Relaxed structures from a DFT study of H2 adsorbed on Al-terminated θ-CuAl2(001) precovered with 15.7 Al per nm²

They can include metastable forms and reference structures, such as a clean host or a free molecule. Learned potentials proposed many of the starting structures, and made any amorphous part.

A slab (Al87Cu24H2), relaxed in rev-vdW-DF2 with the first 48 atoms held:
113
Lattice="12.0884 0 0 0 12.0884 0 0 0 27.5" pbc="T T F"
Al 3.979 0.957 6
Al 10.023 0.957 6
Al 0.957 2.065 6
Al 7.001 2.065 6
Al 5.088 3.979 6
Al 11.132 3.979 6
Al 2.065 5.088 6
Al 8.11 5.088 6
Al 3.979 7.001 6
Al 10.023 7.001 6
Al 0.957 8.11 6
Al 7.001 8.11 6
Al 5.088 10.023 6
Al 11.132 10.023 6
Al 2.065 11.132 6
Al 8.11 11.132 6
Cu 0 0 7.218
Cu 6.044 0 7.218
Cu 3.022 3.022 7.218
Cu 9.066 3.022 7.218
Cu 0 6.044 7.218
Cu 6.044 6.044 7.218
Cu 3.022 9.066 7.218
Cu 9.066 9.066 7.218
Al 2.065 0.957 8.435
Al 8.11 0.957 8.435
Al 5.088 2.065 8.435
Al 11.132 2.065 8.435
Al 0.957 3.979 8.435
Al 7.001 3.979 8.435
Al 3.979 5.088 8.435
Al 10.023 5.088 8.435
Al 2.065 7.001 8.435
Al 8.11 7.001 8.435
Al 5.088 8.11 8.435
Al 11.132 8.11 8.435
Al 0.957 10.023 8.435
Al 7.001 10.023 8.435
Al 3.979 11.132 8.435
Al 10.023 11.132 8.435
Cu 0 0 9.653
Cu 6.044 0 9.653
Cu 3.022 3.022 9.653
Cu 9.066 3.022 9.653
Cu 0 6.044 9.653
Cu 6.044 6.044 9.653
Cu 3.022 9.066 9.653
Cu 9.066 9.066 9.653
Al 3.961 0.946 10.79
Al 9.994 0.931 10.811
Al 0.964 2.061 10.842
Al 7.012 2.065 10.813
Al 11.159 3.946 10.806
Al 5.043 4.026 10.838
Al 8.103 5.109 10.768
Al 10.005 6.995 10.766
Al 1 8.075 10.842
Al 6.98 8.139 10.837
Al 11.13 10.031 10.814
Al 2.075 11.133 10.803
Al 2.084 5.095 10.856
Al 3.971 7.016 10.884
Al 5.103 10.014 10.853
Al 8.102 11.129 10.879
Cu 6.092 0.014 12.146
Cu 12.074 0.002 12.066
Cu 2.993 3.002 12.125
Cu 9.071 3.025 12.117
Cu 0.008 5.995 12.119
Cu 6.002 6.086 12.13
Cu 9.067 9.124 12.146
Cu 3.018 9.055 12.154
Al 5.125 2.149 12.966
Al 6.991 3.976 13.01
Al 9.928 5.17 13.011
Al 11.206 8.124 12.956
Al 11.133 2.063 13.113
Al 0.901 10.057 13.068
Al 3.971 11.162 13.102
Al 1.934 0.943 13.241
Al 8.04 7.085 13.165
Al 8.209 0.953 13.292
Al 0.991 3.983 13.293
Al 3.904 5.093 13.282
Al 2.058 6.971 13.312
Al 10.144 11.178 13.339
Al 5.087 8.142 13.366
Al 7.04 10.064 13.4
Al 5.956 0.291 14.742
Al 6.159 5.864 14.744
Al 9.322 8.93 14.738
Al 3.186 2.778 14.793
Al 8.988 3.276 14.824
Al 11.845 6.09 14.767
Al 2.821 9.226 14.802
Al 0.541 11.608 15.345
Al 10.113 0.85 15.436
Al 0.397 2.254 15.408
Al 6.002 3.118 15.383
Al 0.026 8.836 15.388
Al 9.102 6.005 15.473
Al 3.243 12.074 15.562
Al 5.24 9.997 15.688
Al 7.244 7.953 16.122
Al 7.809 10.782 16.126
Al 1.464 4.478 16.159
Al 4.117 4.841 16.24
Al 4.522 7.481 16.173
Al 1.851 7.11 16.255
Al 7.725 1.422 16.454
Al 10.46 10.553 16.584
H 10.571 4.026 18.405
H 10.214 4.196 19.046

A slab (Al87Cu24H2), relaxed in rev-vdW-DF2 with the first 48 atoms held:
113
Lattice="12.0884 0 0 0 12.0884 0 0 0 27.5" pbc="T T F"
Al 3.979 0.957 6
Al 10.023 0.957 6
Al 0.957 2.065 6
Al 7.001 2.065 6
Al 5.088 3.979 6
Al 11.132 3.979 6
Al 2.065 5.088 6
Al 8.11 5.088 6
Al 3.979 7.001 6
Al 10.023 7.001 6
Al 0.957 8.11 6
Al 7.001 8.11 6
Al 5.088 10.023 6
Al 11.132 10.023 6
Al 2.065 11.132 6
Al 8.11 11.132 6
Cu 0 0 7.218
Cu 6.044 0 7.218
Cu 3.022 3.022 7.218
Cu 9.066 3.022 7.218
Cu 0 6.044 7.218
Cu 6.044 6.044 7.218
Cu 3.022 9.066 7.218
Cu 9.066 9.066 7.218
Al 2.065 0.957 8.435
Al 8.11 0.957 8.435
Al 5.088 2.065 8.435
Al 11.132 2.065 8.435
Al 0.957 3.979 8.435
Al 7.001 3.979 8.435
Al 3.979 5.088 8.435
Al 10.023 5.088 8.435
Al 2.065 7.001 8.435
Al 8.11 7.001 8.435
Al 5.088 8.11 8.435
Al 11.132 8.11 8.435
Al 0.957 10.023 8.435
Al 7.001 10.023 8.435
Al 3.979 11.132 8.435
Al 10.023 11.132 8.435
Cu 0 0 9.653
Cu 6.044 0 9.653
Cu 3.022 3.022 9.653
Cu 9.066 3.022 9.653
Cu 0 6.044 9.653
Cu 6.044 6.044 9.653
Cu 3.022 9.066 9.653
Cu 9.066 9.066 9.653
Al 3.961 0.946 10.79
Al 9.994 0.931 10.811
Al 0.963 2.061 10.842
Al 7.012 2.065 10.813
Al 11.159 3.946 10.806
Al 5.043 4.026 10.838
Al 8.103 5.109 10.769
Al 10.004 6.994 10.766
Al 1 8.074 10.842
Al 6.98 8.138 10.837
Al 11.13 10.031 10.814
Al 2.075 11.133 10.803
Al 2.084 5.094 10.856
Al 3.971 7.015 10.884
Al 5.103 10.014 10.853
Al 8.102 11.129 10.879
Cu 6.092 0.013 12.146
Cu 12.074 0.001 12.066
Cu 2.993 3.002 12.125
Cu 9.071 3.025 12.117
Cu 0.008 5.995 12.119
Cu 6.002 6.086 12.13
Cu 9.067 9.123 12.146
Cu 3.018 9.055 12.154
Al 5.124 2.149 12.966
Al 6.991 3.976 13.01
Al 9.928 5.17 13.011
Al 11.206 8.123 12.956
Al 11.133 2.063 13.112
Al 0.901 10.057 13.068
Al 3.97 11.163 13.101
Al 1.933 0.943 13.241
Al 8.04 7.085 13.165
Al 8.208 0.952 13.291
Al 0.991 3.983 13.293
Al 3.903 5.093 13.282
Al 2.058 6.971 13.312
Al 10.143 11.178 13.338
Al 5.087 8.141 13.365
Al 7.04 10.063 13.4
Al 5.955 0.29 14.741
Al 6.158 5.864 14.744
Al 9.322 8.93 14.737
Al 3.184 2.778 14.793
Al 8.989 3.275 14.823
Al 11.845 6.089 14.767
Al 2.821 9.226 14.802
Al 0.54 11.608 15.344
Al 10.112 0.848 15.435
Al 0.395 2.254 15.407
Al 6 3.118 15.383
Al 0.026 8.835 15.388
Al 9.103 6.004 15.473
Al 3.243 12.074 15.562
Al 5.24 9.997 15.687
Al 7.245 7.952 16.122
Al 7.808 10.782 16.125
Al 1.462 4.477 16.163
Al 4.115 4.842 16.24
Al 4.522 7.481 16.174
Al 1.851 7.109 16.254
Al 7.723 1.422 16.453
Al 10.459 10.552 16.584
H 10.5 3.798 18.419
H 10.111 4.034 19.018

A slab (Al87Cu24H2), relaxed in rev-vdW-DF2 with the first 48 atoms held:
113
Lattice="12.0884 0 0 0 12.0884 0 0 0 27.5" pbc="T T F"
Al 3.979 0.957 6
Al 10.023 0.957 6
Al 0.957 2.065 6
Al 7.001 2.065 6
Al 5.088 3.979 6
Al 11.132 3.979 6
Al 2.065 5.088 6
Al 8.11 5.088 6
Al 3.979 7.001 6
Al 10.023 7.001 6
Al 0.957 8.11 6
Al 7.001 8.11 6
Al 5.088 10.023 6
Al 11.132 10.023 6
Al 2.065 11.132 6
Al 8.11 11.132 6
Cu 0 0 7.218
Cu 6.044 0 7.218
Cu 3.022 3.022 7.218
Cu 9.066 3.022 7.218
Cu 0 6.044 7.218
Cu 6.044 6.044 7.218
Cu 3.022 9.066 7.218
Cu 9.066 9.066 7.218
Al 2.065 0.957 8.435
Al 8.11 0.957 8.435
Al 5.088 2.065 8.435
Al 11.132 2.065 8.435
Al 0.957 3.979 8.435
Al 7.001 3.979 8.435
Al 3.979 5.088 8.435
Al 10.023 5.088 8.435
Al 2.065 7.001 8.435
Al 8.11 7.001 8.435
Al 5.088 8.11 8.435
Al 11.132 8.11 8.435
Al 0.957 10.023 8.435
Al 7.001 10.023 8.435
Al 3.979 11.132 8.435
Al 10.023 11.132 8.435
Cu 0 0 9.653
Cu 6.044 0 9.653
Cu 3.022 3.022 9.653
Cu 9.066 3.022 9.653
Cu 0 6.044 9.653
Cu 6.044 6.044 9.653
Cu 3.022 9.066 9.653
Cu 9.066 9.066 9.653
Al 3.962 0.947 10.79
Al 9.995 0.93 10.812
Al 0.962 2.062 10.841
Al 7.011 2.066 10.813
Al 11.158 3.947 10.806
Al 5.043 4.027 10.838
Al 8.103 5.109 10.77
Al 10.004 6.994 10.765
Al 1 8.073 10.841
Al 6.981 8.138 10.838
Al 11.129 10.031 10.814
Al 2.077 11.134 10.801
Al 2.083 5.095 10.855
Al 3.972 7.015 10.884
Al 5.105 10.014 10.851
Al 8.102 11.13 10.879
Cu 6.093 0.015 12.146
Cu 12.077 0 12.072
Cu 2.993 3.006 12.124
Cu 9.07 3.026 12.116
Cu 0.008 5.994 12.119
Cu 6.002 6.086 12.131
Cu 9.066 9.124 12.146
Cu 3.021 9.054 12.151
Al 5.122 2.151 12.967
Al 6.991 3.976 13.012
Al 9.928 5.169 13.013
Al 11.2 8.117 12.958
Al 11.131 2.064 13.112
Al 0.901 10.041 13.053
Al 3.976 11.158 13.102
Al 1.947 0.945 13.228
Al 8.04 7.087 13.168
Al 8.206 0.956 13.292
Al 0.99 3.983 13.293
Al 3.904 5.094 13.283
Al 2.057 6.971 13.311
Al 10.136 11.18 13.335
Al 5.088 8.142 13.367
Al 7.038 10.065 13.401
Al 5.952 0.293 14.742
Al 6.157 5.865 14.747
Al 9.321 8.935 14.739
Al 3.181 2.779 14.796
Al 8.987 3.278 14.829
Al 11.846 6.089 14.768
Al 2.819 9.229 14.799
Al 0.517 11.619 15.292
Al 10.101 0.85 15.436
Al 0.386 2.263 15.407
Al 5.996 3.12 15.384
Al 0.027 8.84 15.386
Al 9.104 6.006 15.477
Al 3.23 12.073 15.555
Al 5.235 10.005 15.695
Al 7.24 7.96 16.115
Al 7.809 10.789 16.122
Al 1.459 4.479 16.17
Al 4.112 4.845 16.24
Al 4.52 7.485 16.171
Al 1.851 7.112 16.25
Al 7.717 1.427 16.461
Al 10.463 10.556 16.585
H 1.536 0.65 18.781
H 1.392 0.797 19.504

A slab (Al87Cu24H2), relaxed in rev-vdW-DF2 with the first 48 atoms held:
113
Lattice="12.0884 0 0 0 12.0884 0 0 0 27.5" pbc="T T F"
Al 3.979 0.957 6
Al 10.023 0.957 6
Al 0.957 2.065 6
Al 7.001 2.065 6
Al 5.088 3.979 6
Al 11.132 3.979 6
Al 2.065 5.088 6
Al 8.11 5.088 6
Al 3.979 7.001 6
Al 10.023 7.001 6
Al 0.957 8.11 6
Al 7.001 8.11 6
Al 5.088 10.023 6
Al 11.132 10.023 6
Al 2.065 11.132 6
Al 8.11 11.132 6
Cu 0 0 7.218
Cu 6.044 0 7.218
Cu 3.022 3.022 7.218
Cu 9.066 3.022 7.218
Cu 0 6.044 7.218
Cu 6.044 6.044 7.218
Cu 3.022 9.066 7.218
Cu 9.066 9.066 7.218
Al 2.065 0.957 8.435
Al 8.11 0.957 8.435
Al 5.088 2.065 8.435
Al 11.132 2.065 8.435
Al 0.957 3.979 8.435
Al 7.001 3.979 8.435
Al 3.979 5.088 8.435
Al 10.023 5.088 8.435
Al 2.065 7.001 8.435
Al 8.11 7.001 8.435
Al 5.088 8.11 8.435
Al 11.132 8.11 8.435
Al 0.957 10.023 8.435
Al 7.001 10.023 8.435
Al 3.979 11.132 8.435
Al 10.023 11.132 8.435
Cu 0 0 9.653
Cu 6.044 0 9.653
Cu 3.022 3.022 9.653
Cu 9.066 3.022 9.653
Cu 0 6.044 9.653
Cu 6.044 6.044 9.653
Cu 3.022 9.066 9.653
Cu 9.066 9.066 9.653
Al 3.961 0.946 10.79
Al 9.994 0.931 10.811
Al 0.964 2.061 10.842
Al 7.012 2.065 10.813
Al 11.159 3.946 10.806
Al 5.043 4.026 10.838
Al 8.103 5.109 10.769
Al 10.005 6.994 10.766
Al 1 8.074 10.842
Al 6.98 8.139 10.836
Al 11.13 10.031 10.814
Al 2.075 11.133 10.803
Al 2.084 5.094 10.856
Al 3.971 7.015 10.884
Al 5.103 10.014 10.853
Al 8.102 11.129 10.879
Cu 6.092 0.014 12.146
Cu 12.074 0.001 12.066
Cu 2.993 3.003 12.125
Cu 9.071 3.025 12.117
Cu 0.008 5.995 12.119
Cu 6.002 6.086 12.13
Cu 9.067 9.124 12.146
Cu 3.018 9.055 12.154
Al 5.124 2.149 12.966
Al 6.991 3.976 13.01
Al 9.928 5.17 13.011
Al 11.206 8.123 12.956
Al 11.133 2.062 13.113
Al 0.901 10.056 13.067
Al 3.971 11.162 13.101
Al 1.934 0.944 13.24
Al 8.041 7.085 13.164
Al 8.209 0.952 13.292
Al 0.99 3.983 13.293
Al 3.904 5.093 13.282
Al 2.058 6.971 13.312
Al 10.143 11.178 13.338
Al 5.087 8.142 13.365
Al 7.04 10.064 13.4
Al 5.955 0.291 14.742
Al 6.158 5.865 14.744
Al 9.321 8.931 14.738
Al 3.185 2.778 14.793
Al 8.989 3.275 14.823
Al 11.846 6.089 14.767
Al 2.821 9.227 14.802
Al 0.539 11.608 15.342
Al 10.111 0.848 15.436
Al 0.395 2.255 15.408
Al 6 3.118 15.383
Al 0.026 8.835 15.388
Al 9.102 6.005 15.472
Al 3.242 12.074 15.562
Al 5.241 9.997 15.687
Al 7.244 7.953 16.123
Al 7.809 10.783 16.125
Al 1.463 4.477 16.162
Al 4.116 4.842 16.24
Al 4.522 7.482 16.173
Al 1.851 7.109 16.254
Al 7.723 1.423 16.454
Al 10.46 10.552 16.585
H 10.519 3.933 18.387
H 10.157 4.157 19.006

A slab (Al87Cu24H2), relaxed in rev-vdW-DF2 with the first 48 atoms held:
113
Lattice="12.0884 0 0 0 12.0884 0 0 0 27.5" pbc="T T F"
Al 3.979 0.957 6
Al 10.023 0.957 6
Al 0.957 2.065 6
Al 7.001 2.065 6
Al 5.088 3.979 6
Al 11.132 3.979 6
Al 2.065 5.088 6
Al 8.11 5.088 6
Al 3.979 7.001 6
Al 10.023 7.001 6
Al 0.957 8.11 6
Al 7.001 8.11 6
Al 5.088 10.023 6
Al 11.132 10.023 6
Al 2.065 11.132 6
Al 8.11 11.132 6
Cu 0 0 7.218
Cu 6.044 0 7.218
Cu 3.022 3.022 7.218
Cu 9.066 3.022 7.218
Cu 0 6.044 7.218
Cu 6.044 6.044 7.218
Cu 3.022 9.066 7.218
Cu 9.066 9.066 7.218
Al 2.065 0.957 8.435
Al 8.11 0.957 8.435
Al 5.088 2.065 8.435
Al 11.132 2.065 8.435
Al 0.957 3.979 8.435
Al 7.001 3.979 8.435
Al 3.979 5.088 8.435
Al 10.023 5.088 8.435
Al 2.065 7.001 8.435
Al 8.11 7.001 8.435
Al 5.088 8.11 8.435
Al 11.132 8.11 8.435
Al 0.957 10.023 8.435
Al 7.001 10.023 8.435
Al 3.979 11.132 8.435
Al 10.023 11.132 8.435
Cu 0 0 9.653
Cu 6.044 0 9.653
Cu 3.022 3.022 9.653
Cu 9.066 3.022 9.653
Cu 0 6.044 9.653
Cu 6.044 6.044 9.653
Cu 3.022 9.066 9.653
Cu 9.066 9.066 9.653
Al 3.961 0.946 10.79
Al 9.994 0.93 10.811
Al 0.963 2.061 10.841
Al 7.011 2.066 10.813
Al 11.159 3.946 10.806
Al 5.042 4.027 10.839
Al 8.103 5.109 10.77
Al 10.004 6.994 10.766
Al 1 8.074 10.842
Al 6.981 8.138 10.838
Al 11.129 10.031 10.814
Al 2.076 11.134 10.802
Al 2.084 5.095 10.856
Al 3.972 7.015 10.885
Al 5.104 10.013 10.852
Al 8.101 11.129 10.879
Cu 6.092 0.014 12.146
Cu 12.075 0.001 12.067
Cu 2.993 3.004 12.125
Cu 9.07 3.026 12.116
Cu 0.008 5.995 12.118
Cu 6.002 6.085 12.131
Cu 9.067 9.124 12.147
Cu 3.019 9.055 12.153
Al 5.123 2.15 12.967
Al 6.991 3.975 13.012
Al 9.928 5.17 13.013
Al 11.205 8.123 12.956
Al 11.131 2.064 13.111
Al 0.901 10.053 13.064
Al 3.972 11.162 13.101
Al 1.937 0.945 13.237
Al 8.039 7.086 13.168
Al 8.207 0.954 13.291
Al 0.99 3.984 13.293
Al 3.903 5.093 13.283
Al 2.058 6.971 13.311
Al 10.14 11.179 13.335
Al 5.088 8.142 13.367
Al 7.04 10.064 13.402
Al 5.955 0.291 14.742
Al 6.157 5.863 14.746
Al 9.324 8.933 14.738
Al 3.182 2.778 14.796
Al 8.989 3.276 14.827
Al 11.846 6.091 14.767
Al 2.821 9.227 14.8
Al 0.532 11.614 15.329
Al 10.105 0.847 15.435
Al 0.386 2.261 15.405
Al 5.997 3.118 15.384
Al 0.028 8.839 15.387
Al 9.104 6.004 15.477
Al 3.239 12.072 15.558
Al 5.238 10.002 15.695
Al 7.241 7.957 16.113
Al 7.81 10.786 16.124
Al 1.458 4.478 16.167
Al 4.112 4.843 16.241
Al 4.521 7.483 16.172
Al 1.851 7.11 16.251
Al 7.721 1.425 16.457
Al 10.462 10.553 16.587
H 1.682 1.051 18.791
H 1.645 1.13 19.538

A slab (Al87Cu24H2), relaxed in rev-vdW-DF2 with the first 48 atoms held:
113
Lattice="12.0884 0 0 0 12.0884 0 0 0 27.5" pbc="T T F"
Al 3.979 0.957 6
Al 10.023 0.957 6
Al 0.957 2.065 6
Al 7.001 2.065 6
Al 5.088 3.979 6
Al 11.132 3.979 6
Al 2.065 5.088 6
Al 8.11 5.088 6
Al 3.979 7.001 6
Al 10.023 7.001 6
Al 0.957 8.11 6
Al 7.001 8.11 6
Al 5.088 10.023 6
Al 11.132 10.023 6
Al 2.065 11.132 6
Al 8.11 11.132 6
Cu 0 0 7.218
Cu 6.044 0 7.218
Cu 3.022 3.022 7.218
Cu 9.066 3.022 7.218
Cu 0 6.044 7.218
Cu 6.044 6.044 7.218
Cu 3.022 9.066 7.218
Cu 9.066 9.066 7.218
Al 2.065 0.957 8.435
Al 8.11 0.957 8.435
Al 5.088 2.065 8.435
Al 11.132 2.065 8.435
Al 0.957 3.979 8.435
Al 7.001 3.979 8.435
Al 3.979 5.088 8.435
Al 10.023 5.088 8.435
Al 2.065 7.001 8.435
Al 8.11 7.001 8.435
Al 5.088 8.11 8.435
Al 11.132 8.11 8.435
Al 0.957 10.023 8.435
Al 7.001 10.023 8.435
Al 3.979 11.132 8.435
Al 10.023 11.132 8.435
Cu 0 0 9.653
Cu 6.044 0 9.653
Cu 3.022 3.022 9.653
Cu 9.066 3.022 9.653
Cu 0 6.044 9.653
Cu 6.044 6.044 9.653
Cu 3.022 9.066 9.653
Cu 9.066 9.066 9.653
Al 3.961 0.946 10.79
Al 9.994 0.931 10.811
Al 0.964 2.061 10.842
Al 7.012 2.065 10.813
Al 11.159 3.946 10.806
Al 5.043 4.026 10.838
Al 8.103 5.109 10.769
Al 10.004 6.994 10.766
Al 1 8.074 10.842
Al 6.98 8.138 10.837
Al 11.13 10.031 10.814
Al 2.075 11.133 10.803
Al 2.084 5.094 10.856
Al 3.971 7.016 10.884
Al 5.103 10.014 10.853
Al 8.102 11.129 10.879
Cu 6.092 0.014 12.146
Cu 12.074 0.001 12.066
Cu 2.993 3.002 12.125
Cu 9.071 3.025 12.117
Cu 0.008 5.995 12.119
Cu 6.002 6.086 12.13
Cu 9.067 9.123 12.146
Cu 3.018 9.055 12.154
Al 5.124 2.149 12.966
Al 6.991 3.976 13.01
Al 9.928 5.17 13.01
Al 11.206 8.123 12.956
Al 11.133 2.063 13.112
Al 0.901 10.057 13.068
Al 3.97 11.163 13.101
Al 1.933 0.943 13.241
Al 8.04 7.085 13.165
Al 8.209 0.952 13.291
Al 0.99 3.983 13.293
Al 3.903 5.093 13.282
Al 2.057 6.971 13.312
Al 10.143 11.178 13.338
Al 5.087 8.142 13.366
Al 7.04 10.063 13.4
Al 5.955 0.291 14.741
Al 6.158 5.864 14.744
Al 9.322 8.93 14.738
Al 3.184 2.778 14.793
Al 8.989 3.275 14.823
Al 11.845 6.089 14.767
Al 2.821 9.226 14.802
Al 0.54 11.608 15.344
Al 10.111 0.848 15.435
Al 0.395 2.254 15.408
Al 6 3.118 15.384
Al 0.026 8.835 15.388
Al 9.102 6.004 15.473
Al 3.243 12.074 15.562
Al 5.24 9.998 15.688
Al 7.244 7.953 16.121
Al 7.809 10.783 16.125
Al 1.461 4.476 16.163
Al 4.115 4.842 16.239
Al 4.522 7.482 16.174
Al 1.851 7.108 16.254
Al 7.723 1.423 16.453
Al 10.46 10.552 16.585
H 10.458 3.876 18.407
H 10.116 4.084 19.044
